Relaxed surfaces of La7Nb16N32 (Pm)

Miller indices refer to the conventional cell with roughly a = 7.0 Å, b = 10.5 Å, c = 9.5 Å, beta = 99.6°. A slab's termination, or an adsorbate's site, needn't be the most stable one. Unless it was free, the lattice is the bulk crystal's, which may come from another functional.

A (001) slab (7 La, 32 N and 16 Nb atoms), relaxed in r2SCAN with the first 24 atoms held:
55
Lattice="7.0799 0 0 0 10.5636 0 0 0 24.1897" pbc="T T F"
N 4.187 1.567 10.347
N 4.187 8.996 10.347
Nb 2.021 1.972 10.65
Nb 2.021 8.592 10.65
N 0.017 2.737 10.915
N 0.017 7.827 10.915
Nb 4.989 3.326 11.151
Nb 4.989 7.238 11.151
N 2.902 3.742 11.382
N 2.902 6.821 11.382
N 5.424 5.282 11.548
La 0.883 5.282 11.684
La 4.184 0 12.213
N 6.639 0 12.632
N 2.054 1.514 12.74
N 2.054 9.05 12.74
Nb 7.057 1.911 12.855
Nb 7.057 8.653 12.855
N 4.933 2.614 13.254
N 4.933 7.95 13.254
Nb 2.701 3.34 13.59
Nb 2.701 7.223 13.59
N 0.762 3.749 13.728
N 0.762 6.815 13.728
N 3.697 0 7.769
La 1.152 0 7.976
N 6.301 1.773 7.96
N 6.301 8.791 7.96
Nb 4.266 1.762 8.486
Nb 4.266 8.802 8.486
N 2.213 2.496 8.656
N 2.213 8.068 8.656
Nb 6.951 3.307 8.938
N 0.546 5.282 8.887
Nb 6.951 7.257 8.938
N 4.997 3.785 9.108
La 3.087 5.282 9.091
N 4.997 6.779 9.108
N 1.74 0 10.298
N 3.266 5.282 14.018
La 5.652 5.282 13.998
La 1.847 0 14.918
N 7.01 1.532 15.127
Nb 5.096 1.932 15.134
Nb 5.096 8.632 15.134
N 7.01 9.031 15.127
N 4.33 0 15.205
N 2.593 2.804 15.547
N 2.593 7.76 15.547
Nb 0.635 3.431 15.671
Nb 0.635 7.132 15.671
N 5.564 3.643 15.99
N 5.564 6.921 15.99
N 1.048 5.282 16.405
La 3.468 5.282 16.433

A (001) slab (7 La, 32 N and 16 Nb atoms), relaxed in r2SCAN with the first 27 atoms held:
55
Lattice="7.0799 0 0 0 10.5636 0 0 0 24.1897" pbc="T T F"
N 3.697 0 6.519
La 1.152 0 6.726
N 6.301 1.773 6.71
N 6.301 8.791 6.71
Nb 4.266 1.762 7.236
Nb 4.266 8.802 7.236
N 2.213 2.496 7.406
N 2.213 8.068 7.406
N 0.546 5.282 7.637
Nb 6.951 3.307 7.688
Nb 6.951 7.257 7.688
La 3.087 5.282 7.841
N 4.997 3.785 7.858
N 4.997 6.779 7.858
N 1.74 0 9.048
N 4.187 1.567 9.097
N 4.187 8.996 9.097
Nb 2.021 1.972 9.4
Nb 2.021 8.592 9.4
N 0.017 2.737 9.665
N 0.017 7.827 9.665
Nb 4.989 3.326 9.901
Nb 4.989 7.238 9.901
N 2.902 3.742 10.132
N 2.902 6.821 10.132
N 5.424 5.282 10.298
La 0.883 5.282 10.434
La 4.076 0 11.013
N 6.515 0 11.3
N 2.034 1.488 11.603
Nb 7.04 1.841 11.648
Nb 7.04 8.722 11.648
N 2.034 9.076 11.603
N 4.903 2.592 11.995
N 4.903 7.971 11.995
Nb 2.878 3.286 12.235
Nb 2.878 7.278 12.235
N 0.718 3.816 12.445
N 0.718 6.748 12.445
N 3.281 5.282 12.72
La 5.682 5.282 12.784
La 1.873 0 13.793
N 7.007 1.518 13.8
N 7.007 9.045 13.8
Nb 5.069 1.945 13.92
Nb 5.069 8.618 13.92
N 4.336 0 14.066
N 2.604 2.789 14.293
Nb 0.715 3.42 14.321
Nb 0.715 7.144 14.321
N 2.604 7.774 14.293
N 5.548 3.62 14.749
N 5.548 6.944 14.749
N 1.054 5.282 15.057
La 3.449 5.282 15.154

A (001) slab (7 La, 32 N and 16 Nb atoms), relaxed in r2SCAN with the first 28 atoms held:
55
Lattice="7.0799 0 0 0 10.5636 0 0 0 24.1897" pbc="T T F"
N 1.048 5.282 6.535
La 3.468 5.282 6.507
N 5.564 3.643 6.95
N 5.564 6.921 6.95
Nb 0.635 3.431 7.268
Nb 0.635 7.132 7.268
N 2.593 2.804 7.393
N 2.593 7.76 7.393
N 4.33 0 7.734
N 7.01 1.532 7.812
Nb 5.096 1.932 7.806
Nb 5.096 8.632 7.806
N 7.01 9.031 7.812
La 1.847 0 8.021
N 3.266 5.282 8.922
La 5.652 5.282 8.942
N 0.762 3.749 9.211
N 0.762 6.815 9.211
Nb 2.701 3.34 9.349
Nb 2.701 7.223 9.349
N 4.933 2.614 9.685
N 4.933 7.95 9.685
Nb 7.057 1.911 10.084
Nb 7.057 8.653 10.084
N 2.054 1.514 10.2
N 2.054 9.05 10.2
N 6.639 0 10.308
La 4.184 0 10.727
N 5.473 5.282 11.314
La 0.91 5.282 11.365
N 2.889 3.823 11.648
N 2.889 6.741 11.648
Nb 4.845 3.417 11.765
Nb 4.845 7.147 11.765
N 0.029 2.768 12.066
N 0.029 7.796 12.066
Nb 1.993 1.94 12.377
Nb 1.993 8.624 12.377
N 4.174 1.503 12.524
N 4.174 9.061 12.524
N 1.638 0 12.716
N 4.931 3.779 13.819
N 4.931 6.785 13.819
Nb 6.869 3.326 13.994
La 3.036 5.282 13.989
Nb 6.869 7.237 13.994
N 0.515 5.282 14.076
N 2.241 2.47 14.308
N 2.241 8.094 14.308
Nb 4.267 1.72 14.408
Nb 4.267 8.843 14.408
La 1.124 0 15.031
N 6.28 1.765 14.965
N 6.28 8.798 14.965
N 3.684 0 15.177

A (001) slab with H added as an adsorbate (1 H, 7 La, 32 N and 16 Nb atoms), relaxed in r2SCAN with the first 28 atoms held:
56
Lattice="7.0799 0 0 0 10.5636 0 0 0 24.1897" pbc="T T F"
N 1.048 5.282 6.535
La 3.468 5.282 6.507
N 5.564 3.643 6.95
N 5.564 6.921 6.95
Nb 0.635 3.431 7.268
Nb 0.635 7.132 7.268
N 2.593 2.804 7.393
N 2.593 7.76 7.393
N 4.33 0 7.734
N 7.01 1.532 7.812
Nb 5.096 1.932 7.806
Nb 5.096 8.632 7.806
N 7.01 9.031 7.812
La 1.847 0 8.021
N 3.266 5.282 8.922
La 5.652 5.282 8.942
N 0.762 3.749 9.211
N 0.762 6.815 9.211
Nb 2.701 3.34 9.349
Nb 2.701 7.223 9.349
N 4.933 2.614 9.685
N 4.933 7.95 9.685
Nb 7.057 1.911 10.084
Nb 7.057 8.653 10.084
N 2.054 1.514 10.2
N 2.054 9.05 10.2
N 6.639 0 10.308
La 4.184 0 10.727
N 5.442 5.282 11.338
La 0.867 5.282 11.351
N 2.865 3.821 11.648
N 2.865 6.744 11.648
Nb 4.774 3.461 11.826
Nb 4.776 7.102 11.826
N 7.049 2.744 12.019
N 7.051 7.818 12.019
Nb 1.91 1.895 12.327
Nb 1.912 8.664 12.325
N 4.131 1.497 12.545
N 4.133 9.066 12.545
N 1.577 0 12.794
N 4.855 3.747 13.827
N 4.854 6.815 13.826
Nb 7.072 3.218 13.998
N 0.464 5.284 14.002
Nb 7.076 7.341 13.998
La 2.96 5.28 14.053
N 2.087 2.595 14.337
N 2.086 7.97 14.336
Nb 4.2 1.876 14.36
Nb 4.206 8.684 14.36
N 6.219 1.749 14.939
N 6.219 8.813 14.941
La 0.945 -0.001 15.063
N 3.627 0.003 15.329
H 3.994 0.001 16.286

A (001) slab with H added as an adsorbate (1 H, 7 La, 32 N and 16 Nb atoms), relaxed in r2SCAN with the first 27 atoms held:
56
Lattice="7.0799 0 0 0 10.5636 0 0 0 24.1897" pbc="T T F"
N 3.697 0 6.519
La 1.152 0 6.726
N 6.301 1.773 6.71
N 6.301 8.791 6.71
Nb 4.266 1.762 7.236
Nb 4.266 8.802 7.236
N 2.213 2.496 7.406
N 2.213 8.068 7.406
N 0.546 5.282 7.637
Nb 6.951 3.307 7.688
Nb 6.951 7.257 7.688
La 3.087 5.282 7.841
N 4.997 3.785 7.858
N 4.997 6.779 7.858
N 1.74 0 9.048
N 4.187 1.567 9.097
N 4.187 8.996 9.097
Nb 2.021 1.972 9.4
Nb 2.021 8.592 9.4
N 0.017 2.737 9.665
N 0.017 7.827 9.665
Nb 4.989 3.326 9.901
Nb 4.989 7.238 9.901
N 2.902 3.742 10.132
N 2.902 6.821 10.132
N 5.424 5.282 10.298
La 0.883 5.282 10.434
La 4.086 0.002 11.023
N 6.514 0 11.31
N 2.034 1.487 11.622
N 2.032 9.076 11.62
Nb 7.071 1.832 11.654
Nb 7.068 8.737 11.657
N 4.93 2.624 11.975
N 4.929 7.943 11.973
Nb 2.875 3.306 12.228
Nb 2.879 7.257 12.227
N 0.727 3.809 12.445
N 0.728 6.755 12.448
N 3.289 5.284 12.813
La 5.727 5.28 12.792
La 1.874 0.001 13.806
N 6.995 1.549 13.807
N 6.995 9.018 13.806
Nb 4.853 2.041 13.934
Nb 4.862 8.53 13.93
N 4.344 -0.001 13.981
N 2.691 2.697 14.334
Nb 0.731 3.271 14.284
Nb 0.729 7.291 14.284
N 2.688 7.864 14.331
N 5.563 3.641 14.772
N 5.566 6.926 14.772
N 0.999 5.283 15.214
La 3.525 5.285 15.174
H 0.25 5.28 15.913

A (001) slab (7 La, 32 N and 16 Nb atoms), relaxed in r2SCAN with the first 28 atoms held:
55
Lattice="7.0799 0 0 0 10.5636 0 0 0 24.1897" pbc="T T F"
N 1.048 5.282 6.535
La 3.468 5.282 6.507
N 5.564 3.643 6.95
N 5.564 6.921 6.95
Nb 0.635 3.431 7.268
Nb 0.635 7.132 7.268
N 2.593 2.804 7.393
N 2.593 7.76 7.393
N 4.33 0 7.734
N 7.01 1.532 7.812
Nb 5.096 1.932 7.806
Nb 5.096 8.632 7.806
N 7.01 9.031 7.812
La 1.847 0 8.021
N 3.266 5.282 8.922
La 5.652 5.282 8.942
N 0.762 3.749 9.211
N 0.762 6.815 9.211
Nb 2.701 3.34 9.349
Nb 2.701 7.223 9.349
N 4.933 2.614 9.685
N 4.933 7.95 9.685
Nb 7.057 1.911 10.084
Nb 7.057 8.653 10.084
N 2.054 1.514 10.2
N 2.054 9.05 10.2
N 6.639 0 10.308
La 4.184 0 10.727
N 5.459 5.282 11.325
La 0.867 5.282 11.388
N 2.862 3.819 11.634
N 2.861 6.745 11.634
Nb 4.781 3.466 11.887
Nb 4.781 7.098 11.887
N 7.058 2.75 12.045
N 7.059 7.813 12.045
Nb 1.93 1.904 12.321
Nb 1.931 8.659 12.321
N 4.12 1.491 12.546
N 4.12 9.073 12.546
N 1.565 0 12.731
N 4.849 3.769 13.824
N 4.849 6.795 13.824
Nb 7.058 3.224 14.005
N 0.467 5.282 14.011
Nb 7.057 7.338 14.004
La 2.985 5.283 14.113
N 2.034 2.552 14.327
N 2.033 8.013 14.327
Nb 4.218 1.741 14.418
Nb 4.22 8.824 14.418
N 6.199 1.74 14.931
N 6.199 8.824 14.931
La 1.03 -0.001 15.043
N 3.578 0 15.152
